Relaxed structures: In0.625Ga0.375As0.875Sb0.125/In0.375Al0.375Ga0.25As0.3125Sb0.6875 on In0.625Al0.375As(001)

Each layer is strained to the substrate's lattice, and an alloy is one quasirandom cell.

Bulk In0.625Ga0.375As0.875Sb0.125, strained in its (001) plane (14 As, 6 Ga, 10 In and 2 Sb atoms), relaxed in r2SCAN+rVV10:
32
Lattice="8.3835 0 0 0 8.3835 0 0 0 12.0734" pbc="T T T"
In 0.043 4.239 0.812
In 4.155 4.24 0.82
In 0.042 8.346 0.857
In 4.157 8.347 0.856
As 6.279 4.304 2.351
As 6.277 8.272 2.352
As 2.11 4.191 2.464
As 2.115 8.382 2.462
Ga 2.133 2.077 3.812
In 6.248 2.084 3.793
Ga 2.122 6.301 3.803
Ga 6.248 6.301 3.792
As 8.377 6.331 5.064
As 0.104 2.046 5.163
As 4.182 6.314 5.234
As 4.084 2.065 5.332
In 0.041 4.22 6.563
Ga 4.145 4.219 6.587
In 0.032 8.344 6.749
Ga 4.156 8.349 6.746
As 6.19 -0.001 8.158
Sb 6.204 4.18 8.154
Sb 2.174 4.288 8.28
As 2.19 8.288 8.275
In 2.122 2.007 9.847
In 6.257 2.004 9.84
Ga 2.136 6.384 9.826
In 6.268 6.368 9.824
As 0.116 6.326 11.253
As 4.091 6.322 11.298
As 4.193 2.077 11.428
As 8.379 2.072 11.384

A superlattice of the two layers (10 Al, 28 As, 15 Ga, 23 In and 20 Sb atoms), relaxed in r2SCAN:
96
Lattice="8.3835 0 0 0 8.3835 0 0 0 37.1147" pbc="T T T"
In 8.382 4.261 0.843
In 8.378 8.306 0.846
In 4.183 8.354 0.812
In 4.178 4.212 0.871
As 6.275 4.288 2.423
As 6.259 8.285 2.379
As 2.114 8.366 2.41
As 2.097 4.201 2.464
Ga 2.122 2.064 3.795
In 6.254 2.073 3.85
Ga 2.127 6.31 3.805
Ga 6.237 6.31 3.821
As 8.381 6.339 5.078
As 0.12 2.038 5.192
As 4.065 2.057 5.341
As 4.173 6.319 5.255
In 0.049 4.225 6.581
Ga 4.135 4.216 6.597
In 0.036 8.339 6.779
Ga 4.149 8.351 6.768
As 6.185 0.002 8.18
Sb 6.198 4.178 8.165
Sb 2.181 4.292 8.305
As 2.194 8.289 8.302
In 6.257 6.368 9.845
In 2.134 2.009 9.871
In 6.245 2.007 9.865
Ga 2.147 6.388 9.852
As 0.119 6.329 11.254
As 4.089 6.336 11.345
As -0.001 2.077 11.385
As 4.191 2.07 11.481
In 0.057 4.243 12.879
In 4.15 4.247 12.933
In 0.054 8.352 12.922
In 4.149 8.347 13.011
As 6.308 4.324 14.417
As 6.324 8.268 14.447
As 2.068 0.006 14.599
As 2.092 4.195 14.57
In 6.296 2.107 15.841
Ga 2.091 2.101 15.946
Ga 2.079 6.29 15.931
Ga 6.317 6.294 15.889
As 4.213 6.362 17.233
As 4.133 2.036 17.338
As 8.375 6.276 17.317
As 0.064 2.116 17.37
Al 8.375 4.206 18.707
Al 0.008 8.376 18.658
Ga 4.209 8.35 18.697
In 4.217 4.243 18.8
Sb 2.097 0.008 20.238
Sb 6.314 8.348 20.284
Sb 1.977 4.186 20.394
Sb 6.424 4.237 20.479
Ga 6.325 2.034 21.884
Al 2.071 2.051 21.868
In 1.988 6.345 22.112
Al 6.422 6.367 22.06
Sb 4.194 2.051 23.39
Sb 0.009 1.962 23.487
Sb 4.306 6.302 23.619
As 8.27 6.437 23.685
In 8.32 4.222 25.095
In 4.284 4.086 25.247
Al 8.367 8.357 25.227
In 4.172 0.073 25.338
As 6.419 0.11 26.71
As 1.936 0.029 26.776
As 6.354 4.052 26.81
Sb 2.061 4.18 26.882
Ga 6.41 2.045 28.238
In 6.323 6.301 28.165
Al 2.033 6.441 28.25
Ga 1.964 1.978 28.336
Sb 4.225 1.98 29.732
As 8.341 2.054 29.8
Sb 4.121 6.425 29.816
Sb 0.049 6.289 29.946
Al 8.366 4.02 31.304
Al 8.349 0.136 31.35
In 4.203 4.184 31.41
Ga 4.243 0.03 31.481
Sb 2.069 0.112 32.929
Sb 1.968 4.075 33
Sb 6.339 0.003 33.063
Sb 6.413 4.195 33.075
Ga 6.297 2.099 34.631
In 1.942 6.306 34.625
Al 2.083 2.076 34.656
Al 6.444 6.289 34.703
Sb 4.25 6.263 36.146
Sb 4.202 2.11 36.186
Sb 8.369 2.082 36.23
As 8.308 6.29 36.285
